Relaxed surfaces of VZrB2O6 (R-3)

Miller indices refer to the conventional cell with roughly a = 4.8 Å, c = 15.2 Å. A slab's termination, or an adsorbate's site, needn't be the most stable one. Unless it was free, the lattice is the bulk crystal's, which may come from another functional.

A (01-12) slab with CO added as an adsorbate (16 B, 1 C, 49 O, 8 V and 8 Zr atoms), relaxed in r2SCAN with the first 16 atoms held:
82
Lattice="5.7848 9.5936 0 -5.7848 9.5936 0 0 0 24.4015" pbc="T T F"
O -0.965 3.674 7.544
O -0.966 8.471 7.544
O 4.819 8.471 7.543
O -0.965 13.268 7.544
B -1.046 4.971 7.905
B -1.046 9.767 7.905
B 4.739 9.767 7.905
B -1.046 14.564 7.905
O 0.078 0.999 8.093
O 0.078 5.796 8.093
O 0.078 10.592 8.093
O 0.078 15.389 8.093
O -2.231 5.574 8.305
O -2.231 10.371 8.305
O 3.554 10.371 8.305
O -2.23 15.168 8.305
Zr -1.096 2.412 9.077
V 1.722 4.815 9.111
Zr -1.101 7.209 9.083
V -4.063 9.618 9.121
V 1.716 9.61 9.108
Zr -1.094 12.009 9.084
V 1.716 14.421 9.128
Zr -1.088 16.8 9.088
O 2.781 7.836 9.745
O -3.009 7.845 9.78
O -3.003 12.636 9.762
O 2.779 12.645 9.754
O -0.06 4.015 10.036
O -0.077 8.821 10.04
O -0.062 18.418 10.035
O -0.081 13.633 10.053
B 2.22 7.186 10.833
B -3.566 11.983 10.849
B 2.211 11.993 10.837
O 2.234 5.808 10.918
B -3.582 7.198 10.866
O -3.556 10.607 10.933
O 2.208 10.616 10.912
O 2.221 15.415 10.944
O -0.606 1.373 10.962
B -0.589 4.78 11.043
O -0.6 6.158 10.963
B -0.604 9.589 11.047
B 5.167 9.59 11.025
O -0.606 10.967 10.969
O -0.576 15.784 11.008
B -0.588 14.408 11.069
O 1.682 7.953 11.834
O 1.689 12.757 11.85
O 1.689 3.156 11.856
O -4.116 7.972 11.871
O -1.153 4.123 12.127
O -1.166 8.937 12.133
O 4.553 8.933 12.077
O -1.156 13.746 12.152
V -0.1 2.352 12.777
Zr 2.716 4.768 12.808
V -0.095 7.156 12.769
Zr -3.068 9.565 12.83
Zr 2.674 9.575 12.798
V -0.104 11.966 12.776
Zr 2.73 14.357 12.812
V -0.122 16.872 12.883
O -1.885 6.367 13.591
O 3.834 6.424 13.568
O -1.936 11.211 13.591
O 3.842 11.185 13.588
O 1.533 6.178 13.794
O -4.241 10.98 13.822
O 1.529 10.992 13.807
O 1.591 15.785 13.799
B -3.055 6.992 13.997
B 2.646 7.016 13.976
B -3.118 11.812 13.999
B 2.666 11.802 13.995
O 2.555 8.31 14.341
O -3.079 8.29 14.363
O -3.201 13.109 14.355
O 2.6 13.098 14.355
C -0.063 17.929 14.672
O -0.137 18.425 15.687

A (01-12) slab with H2O added as an adsorbate (16 B, 2 H, 49 O, 8 V and 8 Zr atoms), relaxed in r2SCAN with the first 16 atoms held:
83
Lattice="5.7848 9.5936 0 -5.7848 9.5936 0 0 0 24.4015" pbc="T T F"
O -0.965 3.674 7.544
O -0.966 8.471 7.544
O 4.819 8.471 7.543
O -0.965 13.268 7.544
B -1.046 4.971 7.905
B -1.046 9.767 7.905
B 4.739 9.767 7.905
B -1.046 14.564 7.905
O 0.078 0.999 8.093
O 0.078 5.796 8.093
O 0.078 10.592 8.093
O 0.078 15.389 8.093
O -2.231 5.574 8.305
O -2.231 10.371 8.305
O 3.554 10.371 8.305
O -2.23 15.168 8.305
Zr -1.116 2.424 9.077
V 1.725 4.787 9.135
Zr -1.065 7.204 9.085
V 1.675 9.603 9.112
V -4.048 9.667 9.097
Zr -1.106 12.008 9.1
V 1.725 14.418 9.103
Zr -1.129 16.789 9.08
O -3.018 7.817 9.684
O 2.71 7.798 9.677
O 2.767 12.656 9.732
O -3.015 12.612 9.842
O -0.047 13.62 10.033
O -0.028 3.975 10.074
O -0.173 8.851 10.066
O -0.013 18.454 10.073
B -3.495 7.122 10.758
B 2.184 7.158 10.796
B 2.188 12.027 10.825
O -0.756 1.372 10.943
O -3.44 5.788 10.927
O 2.263 5.788 10.91
O 2.094 10.656 10.883
B -3.565 11.953 10.938
O -0.554 15.788 10.943
O -0.577 6.125 10.971
B 4.99 9.6 10.966
O -3.608 10.573 10.99
O -0.697 10.993 10.988
B -0.556 14.413 11.037
B -0.544 4.745 11.095
H -4.691 8.535 11.105
B -0.737 9.606 11.081
O -4.147 7.956 11.717
O 1.606 7.933 11.767
O 4.246 8.861 11.838
O 1.731 12.802 11.858
O 1.752 3.074 12.015
O -1.318 8.96 12.143
O -1.11 13.787 12.131
O -1.084 4.102 12.196
V -0.133 2.112 12.827
Zr 2.776 4.787 12.847
V -0.142 7.2 12.757
Zr 2.504 9.571 12.767
V -0.077 12.005 12.765
V -0.194 16.99 12.773
Zr 2.79 14.36 12.863
Zr -3.167 9.796 13.082
O -5.344 9.526 13.35
O -1.877 6.389 13.615
O 3.785 6.538 13.552
O 3.776 11.098 13.586
O -1.766 11.255 13.716
O 1.588 15.87 13.717
O 1.49 6.156 13.751
O 1.469 11.044 13.827
B -3.052 7.036 13.978
B 2.558 7.043 13.953
B 2.647 11.785 14.005
O 2.371 8.329 14.321
H -5.433 9.678 14.299
B -2.805 11.987 14.305
O -3.043 8.321 14.378
O -3.954 11.256 14.389
O 2.657 13.084 14.376
O -2.726 13.321 14.485

A (01-12) slab with H2O added as an adsorbate (16 B, 2 H, 49 O, 8 V and 8 Zr atoms), relaxed in r2SCAN with the first 16 atoms held:
83
Lattice="5.7848 9.5936 0 -5.7848 9.5936 0 0 0 24.4015" pbc="T T F"
O -0.965 3.674 7.544
O -0.966 8.471 7.544
O 4.819 8.471 7.543
O -0.965 13.268 7.544
B -1.046 4.971 7.905
B -1.046 9.767 7.905
B 4.739 9.767 7.905
B -1.046 14.564 7.905
O 0.078 0.999 8.093
O 0.078 5.796 8.093
O 0.078 10.592 8.093
O 0.078 15.389 8.093
O -2.231 5.574 8.305
O -2.231 10.371 8.305
O 3.554 10.371 8.305
O -2.23 15.168 8.305
Zr -1.093 2.412 9.081
V 1.724 4.821 9.127
Zr -1.093 7.21 9.079
V -4.067 9.627 9.13
V 1.719 9.62 9.128
Zr -1.096 12.004 9.083
V 1.714 14.406 9.102
Zr -1.099 16.805 9.082
O 2.781 7.848 9.769
O -2.999 7.859 9.751
O -3.001 12.634 9.765
O 2.782 12.64 9.762
O -0.058 4.02 10.04
O -0.074 13.617 10.047
O -0.072 8.817 10.051
O -0.084 18.417 10.052
B -3.571 7.211 10.831
O 2.22 5.827 10.942
B 2.219 7.206 10.863
O -3.555 10.608 10.944
O 2.228 10.617 10.941
B -3.559 11.982 10.858
B 2.22 11.995 10.853
O 2.211 15.422 10.893
O -0.605 1.379 10.973
B -0.59 4.786 11.045
O -0.605 6.165 10.965
O -0.602 10.962 10.975
O -0.61 15.763 10.97
B -0.601 9.584 11.058
B 5.182 9.595 11.06
B -0.602 14.386 11.052
O -4.098 7.962 11.845
O 1.703 3.167 11.861
O 1.7 7.977 11.872
O 1.692 12.765 11.857
O -1.158 4.138 12.126
O -1.162 8.932 12.146
O -1.164 13.737 12.142
O 4.621 8.954 12.155
V -0.089 2.376 12.777
Zr 2.716 4.781 12.825
V -0.106 7.154 12.782
Zr 2.718 9.601 12.839
V -0.1 11.962 12.779
Zr 2.711 14.422 12.757
V -0.084 16.759 12.773
Zr -3.069 9.529 12.853
O -1.934 6.387 13.589
O 3.857 6.417 13.606
O -1.93 11.194 13.604
O 3.857 11.246 13.606
O 1.548 6.201 13.821
O -4.24 10.979 13.812
O 1.555 11.034 13.835
O 1.517 15.752 13.793
B 2.674 7.026 14
B -3.114 11.802 13.991
B 2.68 11.866 14.005
B -3.098 6.924 14.215
O -3.224 8.287 14.384
O 2.6 8.323 14.368
O -3.192 13.101 14.358
O 2.609 13.168 14.369
H -3.005 5.313 15.816
O -2.905 6.277 15.911
H -3.675 6.579 16.409

A (01-12) slab with H2O added as an adsorbate (16 B, 2 H, 49 O, 8 V and 8 Zr atoms), relaxed in r2SCAN with the first 16 atoms held:
83
Lattice="5.7848 9.5936 0 -5.7848 9.5936 0 0 0 24.4015" pbc="T T F"
O -0.965 3.674 7.544
O -0.966 8.471 7.544
O 4.819 8.471 7.543
O -0.965 13.268 7.544
B -1.046 4.971 7.905
B -1.046 9.767 7.905
B 4.739 9.767 7.905
B -1.046 14.564 7.905
O 0.078 0.999 8.093
O 0.078 5.796 8.093
O 0.078 10.592 8.093
O 0.078 15.389 8.093
O -2.231 5.574 8.305
O -2.231 10.371 8.305
O 3.554 10.371 8.305
O -2.23 15.168 8.305
Zr -1.089 2.409 9.091
V 1.719 4.82 9.12
Zr -1.096 7.21 9.078
V -4.069 9.625 9.129
V 1.72 9.613 9.115
Zr -1.1 12.005 9.08
V 1.719 14.41 9.11
Zr -1.093 16.806 9.081
O 2.777 12.632 9.747
O 2.781 7.84 9.761
O -3.004 7.853 9.758
O -3.007 12.641 9.772
O -0.06 4.027 10.045
O -0.069 8.817 10.042
O -0.074 13.619 10.04
O -0.075 18.416 10.052
B -3.572 7.207 10.844
B 2.219 7.191 10.848
B 2.218 11.982 10.835
O 2.234 5.813 10.933
O -3.559 10.619 10.943
O 2.224 10.605 10.924
B -3.569 11.995 10.865
O 2.206 15.422 10.918
O -0.598 1.38 10.978
B -0.618 4.793 11.035
O -0.606 6.173 10.966
B -0.596 9.584 11.05
O -0.606 10.962 10.966
B -0.593 14.39 11.046
O -0.602 15.766 10.97
B 5.185 9.602 11.058
O 1.683 12.751 11.837
O 1.706 3.174 11.879
O -4.088 7.973 11.858
O 1.686 7.952 11.856
O -1.231 4.145 12.09
O -1.156 8.933 12.138
O 4.612 8.944 12.142
O -1.15 13.741 12.138
Zr 2.733 4.773 12.802
V -0.099 7.158 12.775
Zr -3.061 9.582 12.825
Zr 2.706 9.576 12.819
V -0.09 11.959 12.77
Zr 2.677 14.37 12.792
V -0.1 16.774 12.774
V -0.131 2.441 12.865
O -1.919 6.366 13.635
O 3.845 6.423 13.584
O -1.887 11.203 13.596
O 3.818 11.206 13.592
O 1.541 6.164 13.821
O -4.186 10.997 13.838
O 1.516 10.984 13.809
O 1.545 15.8 13.803
B -3.099 7.004 14.007
B 2.658 7.012 13.994
B -3.059 11.808 14.016
B 2.64 11.812 13.994
O 2.556 13.114 14.343
O -3.155 8.303 14.356
O 2.558 8.305 14.357
O -3.11 13.111 14.395
O -0.005 3.572 14.679
H -0.489 4.399 14.782
H 0.925 3.738 14.928

A (01-12) slab (16 B, 48 O, 8 V and 8 Zr atoms), relaxed in r2SCAN with the first 16 atoms held:
80
Lattice="5.7848 9.5936 0 -5.7848 9.5936 0 0 0 24.4015" pbc="T T F"
O -0.965 3.674 7.544
O -0.966 8.471 7.544
O 4.819 8.471 7.543
O -0.965 13.268 7.544
B -1.046 4.971 7.905
B -1.046 9.767 7.905
B 4.739 9.767 7.905
B -1.046 14.564 7.905
O 0.078 0.999 8.093
O 0.078 5.796 8.093
O 0.078 10.592 8.093
O 0.078 15.389 8.093
O -2.231 5.574 8.305
O -2.231 10.371 8.305
O 3.554 10.371 8.305
O -2.23 15.168 8.305
Zr -1.096 2.413 9.081
V 1.718 4.821 9.122
Zr -1.096 7.209 9.081
V -4.066 9.618 9.122
V 1.718 9.618 9.122
Zr -1.096 12.006 9.081
V 1.718 14.415 9.122
Zr -1.096 16.803 9.081
O -3.003 7.845 9.76
O 2.782 7.845 9.76
O -3.003 12.641 9.759
O 2.782 12.641 9.76
O -0.074 4.024 10.048
O -0.074 8.822 10.047
O -0.074 13.618 10.047
O -0.074 18.415 10.047
B -3.567 7.197 10.849
B 2.218 7.197 10.849
B -3.566 11.994 10.848
B 2.218 11.994 10.849
O 2.223 5.819 10.93
O -3.562 10.616 10.93
O 2.223 10.616 10.93
O 2.223 15.413 10.93
O -0.604 1.375 10.972
O -0.605 6.171 10.972
O -0.604 10.968 10.972
O -0.604 15.765 10.972
B -0.6 4.794 11.054
B -0.599 9.591 11.053
B 5.185 9.591 11.053
B -0.6 14.387 11.053
O 1.693 3.169 11.855
O -4.092 7.966 11.855
O 1.692 7.966 11.855
O 1.692 12.763 11.855
O -1.163 4.146 12.143
O -1.162 8.943 12.143
O 4.622 8.943 12.142
O -1.164 13.74 12.142
V -0.1 2.373 12.78
Zr 2.714 4.781 12.821
V -0.1 7.169 12.781
Zr -3.07 9.578 12.821
Zr 2.714 9.578 12.821
V -0.1 11.966 12.781
Zr 2.713 14.375 12.821
V -0.1 16.763 12.78
O -1.936 6.417 13.596
O 3.849 6.416 13.597
O -1.936 11.213 13.597
O 3.849 11.213 13.597
O 1.541 6.195 13.809
O -4.244 10.991 13.809
O 1.541 10.992 13.808
O 1.54 15.789 13.809
B -3.12 7.02 13.997
B 2.665 7.02 13.997
B -3.121 11.817 13.998
B 2.665 11.817 13.997
O -3.201 8.316 14.359
O 2.585 8.316 14.358
O -3.202 13.113 14.359
O 2.584 13.113 14.358
